Relaxed surfaces of Sc6HfN2ClB8 (R3m)

Miller indices refer to the conventional cell with roughly a = 3.2 Å, c = 69.0 Å. A slab's termination, or an adsorbate's site, needn't be the most stable one. Unless it was free, the lattice is the bulk crystal's, which may come from another functional.

A (0001) slab (8 B, 1 Cl, 1 Hf, 2 N and 6 Sc atoms), relaxed in r2SCAN with the first 11 atoms held:
18
Lattice="3.1742 0 0 -1.5871 2.749 0 0 0 35.9314" pbc="T T F"
B 1.587 0.916 12.65
B 0 1.833 12.652
Hf 0 0 14.372
B 1.587 0.916 16.113
B 0 1.833 16.115
Sc 0 0 17.883
B 1.587 0.916 19.636
B 0 1.833 19.604
Sc 0 0 21.438
N 0 1.833 22.707
Sc 1.587 0.916 23.961
Sc 0 0 7.414
B 1.587 0.916 9.111
B 0 1.833 9.111
Sc 0 0 10.891
N 0 0 25.372
Sc 0 1.833 26.495
Cl 1.587 0.916 28.248

A (1 0 -1 10) slab (40 B, 5 Cl, 5 Hf, 10 N and 30 Sc atoms), relaxed in r2SCAN with the first 31 atoms held:
90
Lattice="3.1742 0 0 0 24.7162 0 0 0 27.6192" pbc="T T F"
B 1.587 5.121 11.608
B 0 12.596 11.584
Sc 1.587 19.968 11.601
Cl 0 22.154 11.715
B 1.587 12.966 12.423
B 0 5.459 12.46
Sc 0 14.979 12.606
Hf 1.587 7.398 12.673
Sc 0 24.712 12.667
B 1.587 1.851 12.913
B 0 9.356 12.878
N 1.587 16.498 12.987
Sc 0 18.002 13.373
B 1.587 9.694 13.729
N 1.587 19.651 13.701
B 0 2.162 13.776
Sc 0 11.678 13.924
Sc 1.587 4.17 13.961
B 1.587 13.615 14.137
B 0 6.14 14.161
Sc 0 20.988 14.154
Cl 1.587 23.173 14.269
B 1.587 6.478 15.013
B 0 13.985 14.976
Sc 1.587 1.015 15.22
Hf 0 8.417 15.226
Sc 1.587 15.998 15.159
B 1.587 10.375 15.431
B 0 2.87 15.466
N 0 17.517 15.54
Sc 1.587 19.021 15.926
Sc 0 24.361 6.416
Hf 1.587 5.51 7.691
Sc 0 12.942 7.686
B 1.587 0.05 7.93
N 1.587 14.387 7.874
B 0 7.229 7.955
Sc 0 15.884 8.311
N 1.587 17.51 8.581
B 0 0.278 8.691
B 1.587 7.661 8.671
Sc 0 9.66 8.821
Sc 1.587 2.228 8.865
Sc 0 18.814 8.934
Cl 1.587 20.917 8.947
B 0 4.19 9.097
B 1.587 11.578 9.108
B 1.587 4.501 9.911
B 0 11.958 9.891
Sc 1.587 23.707 10.004
Sc 1.587 13.923 10.107
Hf 0 6.423 10.193
B 1.587 8.379 10.34
B 0 0.868 10.358
N 0 15.489 10.41
Sc 1.587 16.96 10.822
N 0 18.645 11.088
B 1.587 1.158 11.215
B 0 8.711 11.188
Sc 0 3.161 11.399
Sc 1.587 10.651 11.392
B 0 10.695 16.237
B 1.587 3.13 16.331
N 0 20.672 16.264
Sc 0 5.188 16.445
Sc 1.587 12.702 16.403
B 1.587 7.143 16.721
B 0 14.63 16.723
Sc 1.587 22.088 16.719
Cl 0 24.254 16.904
B 1.587 14.966 17.53
B 0 7.467 17.558
Hf 1.587 9.471 17.747
Sc 0 17.155 17.775
Sc 0 2.065 17.907
B 0 11.377 17.911
B 1.587 3.898 17.981
N 1.587 18.648 18.059
Sc 0 20.123 18.379
B 0 4.323 18.632
B 1.587 11.756 18.567
N 1.587 21.757 18.92
Sc 1.587 6.013 19.097
Sc 0 13.452 19.056
Sc 0 23.037 19.239
B 0 8.128 19.326
B 1.587 15.575 19.327
Cl 1.587 0.463 19.711
B 0 15.723 19.722
B 1.587 8.294 19.774

A (0 1 -1 11) slab (40 B, 5 Cl, 5 Hf, 10 N and 30 Sc atoms), relaxed in r2SCAN with the first 51 atoms held:
90
Lattice="3.1742 0 0 1.5871 25.0704 0 0 0 30.4368" pbc="T T F"
B 3.174 22.479 11.769
Cl 3.174 18.424 11.99
Sc 1.587 20.646 11.964
B 3.174 4.935 12.071
Hf 1.587 2.973 12.21
B 3.174 1.029 12.358
Sc 3.174 10.547 12.534
B 1.587 8.499 12.636
Sc 1.587 13.226 12.709
Sc 3.174 15.868 12.869
B 1.587 0.659 13.196
Sc 1.587 23.756 13.33
B 3.174 8.161 13.488
B 3.174 21.771 13.459
Sc 1.587 6.187 13.622
B 3.174 4.2 13.75
N 1.587 11.341 13.883
N 3.174 14.148 14.115
B 1.587 21.374 14.286
Cl 1.587 17.319 14.507
Sc 3.174 19.54 14.481
B 1.587 3.83 14.588
Hf 3.174 1.867 14.727
B 3.174 24.994 14.875
Sc 1.587 9.442 15.051
B 3.174 7.394 15.153
Sc 3.174 12.121 15.226
Sc 1.587 14.763 15.386
B 1.587 24.624 15.713
Sc 3.174 22.651 15.847
B 1.587 7.056 16.005
B 1.587 20.666 15.976
Sc 3.174 5.082 16.139
B 1.587 3.094 16.267
N 3.174 10.236 16.4
N 1.587 13.043 16.632
B 3.174 20.269 16.803
Cl 3.174 16.214 17.024
Sc 1.587 18.435 16.998
B 3.174 2.725 17.105
Hf 1.587 0.762 17.244
B 1.587 23.889 17.392
Sc 3.174 8.337 17.568
B 1.587 6.289 17.67
Sc 1.587 11.016 17.743
Sc 3.174 13.658 17.903
B 3.174 23.519 18.23
Sc 1.587 21.546 18.364
B 3.174 5.951 18.522
B 3.174 19.561 18.493
Sc 1.587 3.977 18.656
Sc 3.174 12.636 7.65
B 1.587 10.781 7.843
B 3.174 10.363 8.496
Sc 1.587 8.329 8.581
B 3.174 6.473 8.944
N 1.587 13.536 8.901
B 1.587 6.031 9.549
Hf 3.174 4.052 9.71
B 1.587 2.265 9.969
B 3.174 9.547 10.149
Sc 1.587 11.597 10.102
Sc 3.174 14.291 10.239
B 3.174 1.809 10.679
Sc 3.174 24.796 10.754
B 1.587 9.236 10.984
B 1.587 22.94 11.136
B 1.587 5.277 11.248
Sc 3.174 7.286 11.169
N 3.174 12.475 11.376
N 1.587 15.193 11.663
B 3.174 1.946 18.773
N 1.587 9.201 18.887
N 3.174 11.904 19.2
B 1.587 19.191 19.317
B 1.587 1.493 19.484
Sc 3.174 17.327 19.617
Cl 1.587 14.991 19.683
Hf 1.587 24.785 19.751
B 3.174 22.826 19.929
Sc 3.174 9.871 20.129
B 1.587 22.406 20.542
Sc 1.587 12.466 20.584
Sc 3.174 20.592 20.924
B 1.587 18.591 20.98
N 1.587 10.552 21.705
B 3.174 18.315 21.733
Cl 3.174 13.395 22.469
Sc 3.174 10.919 22.938
Sc 1.587 17.652 23.154

A (10-17) slab (32 B, 4 Cl, 4 Hf, 8 N and 24 Sc atoms), relaxed in r2SCAN with the first 33 atoms held:
72
Lattice="3.1742 0 0 -1.5871 23.8342 0 0 0 28.4531" pbc="T T F"
B 0 9.68 11.856
B 0 2.49 11.962
B 0 22.689 12.027
N 0 15.728 12.069
Hf 1.587 4.395 12.382
B 1.587 9.958 12.73
Sc 1.587 17.008 12.663
B 0 6.32 12.795
B 1.587 22.906 12.918
Cl 0 19.169 13.01
Sc 0 11.94 13.128
Sc 1.587 1.048 13.317
B 0 2.985 13.727
B 1.587 6.565 13.678
N 1.587 13.409 13.668
Sc 0 8.516 14.084
Sc 0 14.863 14.214
Sc 0 21.611 14.231
B 1.587 10.42 14.504
B 1.587 3.23 14.61
N 1.587 16.467 14.717
B 1.587 23.429 14.674
Hf 0 5.135 15.029
Sc 0 17.748 15.31
B 1.587 7.06 15.443
B 0 10.698 15.377
B 0 23.645 15.565
Cl 1.587 19.908 15.658
Sc 1.587 12.68 15.775
Sc 0 1.788 15.964
B 0 7.305 16.326
N 0 14.149 16.316
B 1.587 3.725 16.375
B 0 4.997 7.905
B 1.587 5.103 8.35
Sc 0 7.221 8.794
B 1.587 8.932 9.43
Hf 0 3.676 9.827
B 1.587 22.088 9.752
B 0 9.248 10.119
B 1.587 5.623 10.168
B 0 22.199 10.211
Sc 1.587 11.222 10.553
Sc 0 0.381 10.699
B 0 5.837 11.038
N 0 12.676 11.031
B 1.587 2.274 11.117
Sc 1.587 7.761 11.498
Sc 1.587 14.125 11.604
Sc 1.587 20.848 11.62
Sc 1.587 9.279 16.733
Sc 1.587 15.637 16.858
Sc 1.587 22.322 16.901
B 0 3.94 17.247
B 0 11.168 17.198
B 1.587 0.303 17.329
N 0 17.184 17.396
Hf 1.587 5.889 17.589
B 1.587 11.531 17.809
Sc 1.587 18.549 17.986
B 0 0.483 18.195
Sc 0 13.454 18.419
Cl 0 20.698 18.398
Sc 1.587 2.462 18.574
N 1.587 14.922 18.971
B 0 4.488 19.06
Sc 0 16.372 19.425
B 1.587 4.602 19.524
Sc 0 23.091 19.538
N 1.587 17.978 20.152
Sc 0 19.214 20.588
Cl 1.587 21.45 21.232

A (10-14) slab (32 B, 4 Cl, 4 Hf, 8 N and 24 Sc atoms), relaxed in r2SCAN with the first 43 atoms held:
72
Lattice="3.1742 0 0 0 23.2457 0 0 0 30.2503" pbc="T T F"
Sc 1.587 9.816 11.745
N 0 14.724 11.89
B 0 0.998 12.225
Hf 1.587 6.348 12.299
B 0 11.659 12.379
Sc 1.587 16.107 12.597
Sc 1.587 2.917 12.847
B 0 8.214 12.929
B 1.587 11.836 13.279
N 0 17.643 13.279
Sc 1.587 22.808 13.383
B 0 4.794 13.475
B 1.587 8.357 13.834
Sc 0 13.759 13.9
B 0 1.318 14.03
Sc 1.587 18.848 14.015
B 1.587 4.937 14.38
Sc 0 10.249 14.46
N 1.587 15.157 14.604
Cl 0 20.954 14.607
B 1.587 1.432 14.94
Hf 0 6.782 15.014
B 1.587 12.092 15.094
Sc 0 16.54 15.311
Sc 0 3.351 15.562
B 1.587 8.647 15.644
B 0 12.269 15.993
N 1.587 18.076 15.994
Sc 0 23.241 16.097
B 1.587 5.228 16.19
B 0 8.79 16.549
Sc 1.587 14.193 16.614
B 1.587 1.752 16.745
Sc 0 19.281 16.73
B 0 5.371 17.095
Sc 1.587 10.683 17.175
N 0 15.591 17.319
Cl 1.587 21.388 17.321
B 0 1.865 17.655
Hf 1.587 7.215 17.728
B 0 12.526 17.808
Sc 1.587 16.973 18.026
Sc 1.587 3.784 18.276
B 0 7.427 7.916
B 1.587 7.482 8.371
Sc 0 9.547 9.037
Hf 0 5.897 9.677
B 1.587 11.203 9.849
Sc 0 2.394 10.231
B 1.587 7.804 10.234
B 0 11.436 10.58
B 1.587 4.336 10.808
B 0 7.925 11.123
Sc 1.587 13.332 11.253
B 1.587 1.032 11.429
B 0 4.475 11.681
B 1.587 12.809 18.483
Sc 1.587 0.341 18.743
N 0 18.472 18.734
B 0 5.722 18.992
Sc 0 14.633 19.329
B 0 2.044 19.468
B 1.587 5.778 19.492
Sc 1.587 19.756 19.483
N 1.587 16.036 20.043
Cl 0 21.827 20.143
B 1.587 2.01 20.306
Sc 0 17.43 20.656
Sc 0 0.957 21.57
N 1.587 18.944 21.572
Sc 0 20.119 22.155
Cl 1.587 22.224 23.075

A (10-11) slab (32 B, 4 Cl, 4 Hf, 8 N and 24 Sc atoms), relaxed in r2SCAN with the first 37 atoms held:
72
Lattice="3.1742 0 0 -1.5871 22.9732 0 0 0 29.1583" pbc="T T F"
Sc 1.587 14.032 11.866
Sc 1.587 10.48 12.007
Hf 1.587 6.972 12.147
Sc 1.587 3.5 12.286
Sc 1.587 0.105 12.422
Sc 0 19.071 12.582
N 0 15.337 12.731
B 0 12.236 12.854
B 0 8.75 12.994
B 0 5.29 13.132
B 0 1.772 13.272
Cl 1.587 21.093 13.418
Sc 1.587 16.627 13.596
B 1.587 12.305 13.769
B 1.587 8.785 13.909
B 1.587 5.325 14.047
B 1.587 1.778 14.189
N 0 18.071 14.456
Sc 0 14.142 14.612
Sc 0 10.59 14.754
Hf 0 7.082 14.894
Sc 0 3.61 15.033
Sc 0 0.215 15.168
Sc 1.587 19.181 15.328
N 1.587 15.447 15.477
B 1.587 12.346 15.601
B 1.587 8.859 15.74
B 1.587 5.399 15.878
B 1.587 1.882 16.019
Cl 0 21.203 16.165
Sc 0 16.736 16.343
B 0 12.415 16.515
B 0 8.895 16.656
B 0 5.434 16.794
B 0 1.887 16.936
N 1.587 18.181 17.202
Sc 1.587 14.252 17.359
B 0 8.541 7.914
B 1.587 8.541 8.385
Sc 0 10.447 9.315
Sc 0 13.947 9.304
Hf 0 6.835 9.494
Sc 0 3.298 9.622
N 1.587 15.249 9.975
B 1.587 12.168 10.179
B 1.587 8.655 10.273
B 1.587 5.145 10.43
B 1.587 1.805 10.652
Sc 0 16.522 10.917
B 0 12.247 11.046
B 0 8.676 11.174
B 0 5.185 11.313
B 0 1.696 11.438
N 1.587 17.951 11.759
Sc 1.587 10.588 17.42
Hf 1.587 7.24 17.542
Sc 1.587 0.229 17.834
Sc 1.587 3.64 17.847
Sc 0 19.339 18.132
N 0 15.649 18.196
B 0 12.387 18.425
B 0 5.584 18.685
B 0 1.825 18.764
B 1.587 12.396 18.874
Sc 1.587 16.883 18.994
Cl 1.587 21.307 19.027
B 1.587 5.602 19.166
B 1.587 1.683 19.595
N 0 18.29 20.095
Sc 0 0.494 20.725
Sc 1.587 19.374 20.819
Cl 0 21.357 21.988

A (01-12) slab (32 B, 4 Cl, 4 Hf, 8 N and 24 Sc atoms), relaxed in r2SCAN with the first 45 atoms held:
72
Lattice="3.1742 0 0 0 23.0279 0 0 0 30.5949" pbc="T T F"
Sc 0 15.821 11.778
Hf 1.587 6.19 11.928
Sc 1.587 9.69 12.208
B 0 0.893 12.425
Sc 1.587 13.233 12.491
B 0 4.402 12.705
N 1.587 17.153 12.804
B 0 7.854 12.981
B 1.587 0.789 13.336
B 0 11.332 13.258
N 0 14.426 13.505
B 1.587 4.328 13.618
Sc 0 18.151 13.803
B 1.587 7.78 13.894
Sc 0 22.149 14.122
B 1.587 11.292 14.174
Sc 0 2.507 14.392
Sc 1.587 15.603 14.518
Hf 0 5.971 14.669
Sc 0 9.471 14.948
Cl 1.587 20.059 14.874
B 1.587 0.674 15.165
Sc 0 13.014 15.231
B 1.587 4.183 15.445
N 0 16.935 15.544
B 1.587 7.635 15.721
B 1.587 11.113 15.998
B 0 0.57 16.076
N 1.587 14.207 16.245
B 0 4.109 16.358
Sc 1.587 17.932 16.543
B 0 7.561 16.634
B 0 11.073 16.914
Sc 1.587 21.93 16.862
Sc 1.587 2.288 17.132
Sc 0 15.384 17.259
Hf 1.587 5.752 17.409
Cl 0 19.84 17.614
Sc 1.587 9.252 17.688
B 0 0.456 17.905
Sc 1.587 12.796 17.971
B 0 3.965 18.185
N 1.587 16.716 18.284
B 0 10.894 18.739
B 1.587 0.351 18.816
B 0 8.215 7.91
B 1.587 8.172 8.37
Hf 0 6.276 9.265
Sc 0 9.968 9.524
Sc 0 13.43 9.921
B 1.587 4.704 10.08
B 1.587 8.069 10.254
B 1.587 11.565 10.588
N 1.587 14.655 10.729
B 0 4.52 10.894
B 0 7.976 11.15
B 0 11.553 11.461
Sc 1.587 2.576 11.593
B 1.587 3.763 18.938
N 0 14.107 18.981
B 1.587 10.857 19.265
Sc 0 17.769 19.342
Sc 0 21.673 19.547
Sc 0 2.124 19.905
Sc 1.587 15.222 19.911
Cl 1.587 19.65 20.472
B 1.587 0.173 20.629
N 0 16.517 21.175
B 0 22.975 21.436
Sc 1.587 17.51 22.015
Sc 1.587 21.641 22.423
Cl 0 19.362 23.403

A (01-18) slab (32 B, 4 Cl, 4 Hf, 8 N and 24 Sc atoms), relaxed in r2SCAN with the first 39 atoms held:
72
Lattice="3.1742 0 0 0 24.097 0 0 0 29.348" pbc="T T F"
B 0 2.672 11.81
B 1.587 6.251 11.991
Sc 1.587 0.723 12.149
Sc 0 16.927 12.515
B 0 22.86 12.485
Sc 1.587 14.283 12.632
Sc 0 11.601 12.737
B 0 5.971 12.863
B 1.587 9.575 13.052
Hf 1.587 4.033 13.207
B 1.587 22.551 13.349
B 0 2.116 13.556
Sc 0 20.748 13.735
B 0 9.327 13.935
N 0 15.347 13.934
N 1.587 12.531 13.996
Cl 1.587 18.542 13.992
Sc 1.587 7.378 14.275
B 1.587 1.836 14.429
B 0 5.415 14.61
Sc 0 23.984 14.768
Sc 1.587 16.091 15.133
B 1.587 22.024 15.104
Sc 0 13.447 15.251
Sc 1.587 10.765 15.356
B 1.587 5.135 15.482
B 0 8.738 15.671
Hf 0 3.197 15.825
B 0 21.715 15.967
B 1.587 1.28 16.175
Sc 1.587 19.912 16.353
B 1.587 8.491 16.554
N 0 11.695 16.615
N 1.587 14.511 16.552
Cl 0 17.705 16.611
Sc 0 6.542 16.893
B 0 0.999 17.047
B 1.587 4.578 17.228
Sc 1.587 23.148 17.387
Sc 0 13.172 7.667
B 1.587 11.342 8.051
B 0 10.996 8.738
N 1.587 14.198 8.808
Sc 1.587 8.988 9.037
B 0 7.171 9.59
Sc 0 15.093 10.059
B 1.587 6.8 10.231
Sc 1.587 12.396 10.208
B 0 10.355 10.469
Hf 0 4.836 10.613
B 1.587 3.083 11.063
B 1.587 10.14 11.331
N 0 13.407 11.384
N 1.587 16.167 11.371
Sc 0 8.217 11.73
B 0 21.207 17.735
Sc 1.587 12.641 17.787
Sc 0 15.278 17.818
B 0 4.172 17.972
Hf 1.587 2.414 18.426
B 1.587 20.897 18.591
B 0 0.453 18.836
Sc 0 19.054 18.901
N 0 13.62 19.297
Cl 1.587 16.851 19.344
B 1.587 0.082 19.492
Sc 0 22.353 20.051
Sc 1.587 14.4 20.349
B 1.587 20.289 20.313
B 0 19.876 21.042
Sc 1.587 18.346 21.692
Cl 0 15.896 22.12

A (01-15) slab (32 B, 4 Cl, 4 Hf, 8 N and 24 Sc atoms), relaxed in r2SCAN with the first 40 atoms held:
72
Lattice="3.1742 0 0 1.5871 23.4077 0 0 0 29.645" pbc="T T F"
N 3.174 14.192 12.039
B 1.587 0.341 12.077
Hf 3.174 5.659 12.204
B 1.587 11.001 12.336
B 1.587 3.793 12.766
Sc 3.174 17.856 12.77
Sc 3.174 9.102 12.892
B 3.174 0.131 12.97
Sc 1.587 15.242 13.183
B 1.587 7.188 13.444
Sc 3.174 12.588 13.587
Sc 3.174 21.789 13.555
B 3.174 3.612 13.665
B 1.587 10.61 14.127
Cl 1.587 19.626 14.058
Sc 1.587 1.713 14.22
B 3.174 7.008 14.342
N 3.174 16.445 14.357
N 1.587 13.653 14.734
B 1.587 23.21 14.773
Hf 1.587 5.121 14.9
B 3.174 10.463 15.032
B 3.174 3.255 15.462
Sc 1.587 17.318 15.466
Sc 1.587 8.564 15.587
B 3.174 23 15.666
Sc 3.174 14.704 15.878
B 3.174 6.65 16.14
Sc 1.587 12.05 16.283
Sc 1.587 21.251 16.251
B 1.587 3.074 16.36
B 3.174 10.072 16.823
Cl 3.174 19.088 16.753
Sc 3.174 1.175 16.916
B 1.587 6.47 17.038
N 1.587 15.907 17.053
N 3.174 13.115 17.43
B 3.174 22.672 17.469
Hf 3.174 4.583 17.596
B 1.587 9.925 17.728
Sc 3.174 10.083 7.618
B 1.587 8.375 8.267
Sc 3.174 13.602 8.395
B 1.587 11.648 8.83
B 3.174 8.07 8.972
N 1.587 14.708 9.346
Hf 1.587 6.155 9.533
B 3.174 11.538 9.677
B 3.174 4.474 10.171
Sc 1.587 9.63 10.282
Sc 3.174 15.744 10.553
B 3.174 7.686 10.772
Sc 1.587 13.081 10.932
B 1.587 4.182 10.96
Sc 3.174 2.134 11.443
B 3.174 11.131 11.468
B 1.587 7.498 11.646
N 1.587 16.953 11.707
B 1.587 2.712 18.206
Sc 3.174 16.806 18.232
B 1.587 22.467 18.36
Sc 1.587 14.185 18.488
B 3.174 2.41 18.897
Sc 3.174 20.674 18.88
Cl 1.587 18.539 19.565
Sc 1.587 0.664 19.659
N 3.174 15.32 19.883
B 1.587 22.057 20.14
Sc 1.587 16.216 20.837
B 3.174 21.731 20.913
Sc 1.587 20.284 21.73
Cl 3.174 17.901 22.432
